Relaxed structures from a DFT study of atomic H adsorbed on bare GaAs(110)

They can include metastable forms and reference structures, such as a clean host or a free molecule. Learned potentials proposed many of the starting structures, and made any amorphous part.

A slab (As30Ga30H, net moment 1 μB), relaxed in r2SCAN+rVV10 with the first 24 atoms held:
61
Lattice="11.9803 0 0 0 11.2952 0 0 0 25" pbc="T T F"
As 1.997 1.584 5
As 5.99 1.583 5.001
As 9.984 1.584 5
As 1.997 7.231 5
As 5.99 7.231 5
As 9.984 7.231 5
Ga 0 0.397 5.671
Ga 3.993 0.396 5.671
Ga 7.987 0.396 5.671
Ga 0 6.044 5.671
Ga 3.993 6.044 5.671
Ga 7.987 6.044 5.671
Ga 1.996 2.787 7.159
Ga 5.99 2.787 7.159
Ga 9.984 2.787 7.159
As 0 4.211 7.239
As 3.993 4.21 7.239
As 7.987 4.21 7.239
Ga 1.997 8.434 7.158
Ga 5.99 8.434 7.159
Ga 9.984 8.434 7.158
As 0 9.858 7.238
As 3.994 9.858 7.238
As 7.987 9.858 7.238
Ga 3.997 0.009 9.23
As 1.993 1.435 9.238
As 6 1.432 9.226
As 9.977 1.43 9.23
Ga 4.004 5.649 9.225
Ga 7.993 5.64 9.241
As 1.992 7.059 9.207
As 5.997 7.08 9.236
As 9.985 7.075 9.231
Ga 7.988 11.283 9.235
Ga 11.973 11.292 9.237
Ga 11.966 5.63 9.253
As 3.999 4.182 11.199
As 8.001 4.226 11.249
Ga 1.991 8.484 11.197
As 8.007 9.847 11.23
As 4.002 9.872 11.232
As 11.956 9.853 11.241
Ga 1.95 2.8 11.308
Ga 6.014 2.785 11.292
Ga 10.011 2.797 11.29
As 11.97 4.258 11.264
Ga 5.997 8.446 11.299
Ga 9.988 8.371 11.332
Ga 3.993 0.425 12.787
Ga 7.993 0.398 12.784
Ga 11.976 0.409 12.796
Ga 4.152 5.973 12.777
Ga 8.004 6.062 12.832
As 1.945 6.922 13.118
Ga 11.753 5.588 13.344
As 1.993 1.595 13.468
As 5.998 1.593 13.457
As 9.981 1.596 13.457
As 6.01 7.264 13.492
As 9.952 7.266 13.519
H 2.151 7.882 14.268

A slab (As30Ga30H, net moment 1 μB), relaxed in r2SCAN+rVV10 with the first 24 atoms held:
61
Lattice="11.9803 0 0 0 11.2952 0 0 0 25" pbc="T T F"
As 1.997 1.584 5
As 5.99 1.583 5.001
As 9.984 1.584 5
As 1.997 7.231 5
As 5.99 7.231 5
As 9.984 7.231 5
Ga 0 0.397 5.671
Ga 3.993 0.396 5.671
Ga 7.987 0.396 5.671
Ga 0 6.044 5.671
Ga 3.993 6.044 5.671
Ga 7.987 6.044 5.671
Ga 1.996 2.787 7.159
Ga 5.99 2.787 7.159
Ga 9.984 2.787 7.159
As 0 4.211 7.239
As 3.993 4.21 7.239
As 7.987 4.21 7.239
Ga 1.997 8.434 7.158
Ga 5.99 8.434 7.159
Ga 9.984 8.434 7.158
As 0 9.858 7.238
As 3.994 9.858 7.238
As 7.987 9.858 7.238
As 1.994 1.43 9.227
As 5.985 1.41 9.204
As 9.988 1.429 9.232
Ga 0.003 5.634 9.239
Ga 3.986 5.647 9.236
Ga 7.984 5.649 9.234
As 1.992 7.083 9.231
As 5.985 7.084 9.238
As 9.989 7.072 9.225
Ga 0.005 11.286 9.24
Ga 3.978 11.284 9.248
Ga 7.996 11.293 9.228
Ga 5.968 2.822 11.224
As 0.014 4.195 11.227
As 3.965 4.211 11.233
As 7.983 4.21 11.231
As 7.995 9.822 11.197
As 0.01 9.866 11.245
Ga 1.998 2.731 11.327
Ga 9.985 2.793 11.296
Ga 2.023 8.447 11.301
Ga 5.945 8.448 11.312
Ga 10.008 8.421 11.294
As 3.992 9.917 11.252
Ga 8.112 0.338 12.774
Ga 0.014 0.407 12.826
Ga 0.004 6.041 12.78
Ga 3.988 6.057 12.795
Ga 7.979 6.061 12.782
As 5.915 1.263 13.099
Ga 3.763 11.24 13.331
As 1.98 1.599 13.488
As 9.998 1.609 13.482
As 1.99 7.239 13.46
As 5.986 7.24 13.468
As 9.987 7.228 13.455
H 3.929 10.304 14.559
